Relaxed surfaces of CdInCl3 (Pnma)

Miller indices refer to the conventional cell with roughly a = 8.8 Å, b = 4.0 Å, c = 14.3 Å. A slab's termination, or an adsorbate's site, needn't be the most stable one. Unless it was free, the lattice is the bulk crystal's, which may come from another functional.

A (001) slab (4 Cd, 12 Cl and 4 In atoms), relaxed in r2SCAN+rVV10:
20
Lattice="3.9068 0 0 0 8.9488 0 0 0 27.9987" pbc="T T F"
Cl 0.977 7.181 7.222
In 2.93 0.263 7.845
Cl 2.93 4.234 8.791
Cd 0.977 5.908 9.423
Cl 0.977 1.473 10.304
Cl 2.93 7.487 10.288
Cd 2.93 3.014 11.137
Cl 0.977 4.728 11.828
In 0.977 8.549 12.915
Cl 2.93 1.906 13.439
Cl 2.93 6.38 14.559
In 0.977 4.074 15.084
Cl 0.977 0.254 16.171
Cd 2.93 7.489 16.861
Cl 2.93 3.013 17.71
Cl 0.977 5.947 17.694
Cd 0.977 1.433 18.576
Cl 2.93 8.708 19.208
In 2.93 4.737 20.154
Cl 0.977 2.707 20.777

A (001) slab (4 Cd, 12 Cl and 4 In atoms), relaxed in r2SCAN+rVV10:
20
Lattice="3.9068 0 0 0 8.9488 0 0 0 28.9676" pbc="T T F"
Cl 0.977 2.091 6.763
Cd 2.93 3.029 7.982
Cl 2.93 5.492 8.043
In 0.977 7.446 9.312
Cl 2.93 1.986 10.236
Cl 2.93 6.35 11.34
In 0.977 3.592 11.922
Cl 0.977 0.253 12.946
Cd 2.93 7.504 13.614
Cl 2.93 2.954 14.449
Cl 0.977 5.995 14.518
Cd 0.977 1.445 15.354
Cl 2.93 8.695 16.021
In 2.93 5.357 17.046
Cl 0.977 2.599 17.628
Cl 0.977 6.962 18.731
In 2.93 1.503 19.655
Cl 0.977 3.457 20.925
Cd 0.977 5.92 20.985
Cl 2.93 6.858 22.204

A (103) slab (12 Cd, 36 Cl and 12 In atoms), relaxed in r2SCAN+rVV10:
60
Lattice="3.9068 0 0 0 30.6146 0 0 0 32.3185" pbc="T T F"
In 0.977 27.445 7.778
Cl 2.93 29.475 7.971
Cl 0.977 12.547 10.253
Cl 2.93 15.841 10.282
Cl 0.977 19.201 10.392
Cl 0.977 27.802 10.553
Cd 2.93 29.589 10.568
Cl 0.977 0.788 10.674
Cd 2.93 13.623 11.628
In 0.977 9.983 11.663
Cd 0.977 17.006 11.667
In 0.977 4.762 11.77
In 2.93 20.659 11.98
Cl 2.93 6.959 12.175
Cl 0.977 14.696 13.138
Cl 2.93 11.476 13.171
Cl 2.93 17.919 13.183
Cl 2.93 29.687 13.19
Cd 0.977 0.87 13.329
Cl 2.93 2.662 13.263
Cl 0.977 5.201 14.699
Cd 2.93 6.958 14.732
Cl 0.977 20.536 14.669
Cl 2.93 23.663 14.71
Cl 0.977 26.968 14.758
Cl 0.977 8.775 14.926
In 0.977 12.764 15.729
Cl 0.977 0.881 15.881
In 0.977 17.829 16.037
Cd 0.977 24.813 16.09
Cd 2.93 21.496 16.229
In 2.93 28.481 16.281
Cl 2.93 14.813 16.437
In 2.93 2.931 16.59
Cl 2.93 6.92 17.393
Cd 0.977 8.737 17.587
Cl 2.93 10.494 17.619
Cl 2.93 19.341 17.56
Cl 0.977 22.647 17.609
Cl 2.93 25.773 17.65
Cd 2.93 14.825 18.99
Cl 0.977 4.218 19.148
Cl 0.977 13.032 19.056
Cl 0.977 16.622 19.128
Cl 0.977 28.391 19.136
Cl 2.93 0.998 19.181
Cl 0.977 8.736 20.143
In 0.977 25.65 20.339
In 2.93 10.933 20.549
Cd 0.977 2.071 20.691
In 2.93 5.712 20.656
Cd 2.93 29.304 20.652
Cl 2.93 14.906 21.644
Cd 0.977 16.72 21.751
Cl 2.93 18.507 21.766
Cl 2.93 27.108 21.926
Cl 0.977 30.468 22.037
Cl 2.93 3.147 22.066
Cl 0.977 16.834 24.348
In 2.93 18.864 24.541

A (102) slab (8 Cd, 24 Cl and 8 In atoms), relaxed in r2SCAN+rVV10:
40
Lattice="3.9068 0 0 0 23.1699 0 0 0 24.696" pbc="T T F"
Cl 0.977 5.648 7.333
In 0.977 20.901 7.514
Cl 2.93 15.188 7.702
Cl 2.93 8.897 8.076
In 0.977 2.876 8.226
Cl 2.93 22.998 8.284
Cl 2.93 18.501 8.412
Cd 0.977 16.64 8.464
Cl 0.977 12.117 8.739
Cd 2.93 6.458 8.883
Cd 0.977 9.772 9.691
Cl 2.93 4.044 9.995
Cl 0.977 20.798 10.425
In 2.93 13.331 10.494
Cl 0.977 7.162 10.595
Cd 2.93 22.533 10.793
Cl 0.977 16.373 10.974
Cl 0.977 1.12 11.3
Cl 2.93 10.311 11.355
In 2.93 18.284 12.003
In 0.977 4.886 12.693
Cl 0.977 12.859 13.341
Cl 2.93 22.05 13.396
Cl 2.93 6.797 13.722
Cd 0.977 0.637 13.903
Cl 2.93 16.008 14.101
In 0.977 9.839 14.202
Cl 2.93 2.372 14.27
Cl 0.977 19.126 14.701
Cd 2.93 13.398 15.005
Cd 0.977 16.712 15.813
Cl 2.93 11.053 15.957
Cd 2.93 6.53 16.232
Cl 0.977 4.669 16.284
Cl 0.977 0.172 16.412
In 2.93 20.294 16.47
Cl 0.977 14.273 16.62
Cl 0.977 7.982 16.994
In 2.93 2.269 17.182
Cl 2.93 17.521 17.363

A (101) slab (8 Cd, 24 Cl and 8 In atoms), relaxed in r2SCAN+rVV10:
40
Lattice="3.9068 0 0 0 17.2221 0 0 0 33.1869" pbc="T T F"
In 0.977 16.439 7.608
Cl 2.93 0.911 8.774
In 0.977 3.965 10.03
Cl 0.977 6.872 10.026
Cl 0.977 15.4 10.173
Cd 2.93 16.926 11.115
Cl 2.93 9.748 11.681
Cd 2.93 7.164 11.762
Cl 0.977 1.274 12.023
Cl 2.93 4.524 12.04
Cl 0.977 12.617 13.362
Cl 2.93 15.788 13.426
Cd 0.977 10.094 13.48
Cl 0.977 7.351 13.587
Cd 0.977 0.085 14.489
In 0.977 4.426 14.938
Cl 2.93 10.074 15.247
Cl 2.93 1.622 15.251
In 2.93 13.164 15.478
Cl 2.93 5.932 16.549
Cl 0.977 15.94 16.638
In 0.977 8.708 17.709
Cl 0.977 3.028 17.936
Cl 0.977 11.798 17.94
In 2.93 0.224 18.249
Cd 2.93 4.564 18.698
Cl 2.93 14.521 19.6
Cd 2.93 11.778 19.707
Cl 0.977 6.084 19.761
Cl 2.93 9.255 19.825
Cl 0.977 0.125 21.147
Cl 2.93 3.376 21.164
Cd 0.977 14.708 21.425
Cl 0.977 12.124 21.506
Cd 0.977 4.946 22.072
Cl 2.93 6.472 23.014
In 2.93 0.685 23.157
Cl 2.93 15 23.161
Cl 0.977 3.739 24.412
In 2.93 5.433 25.579
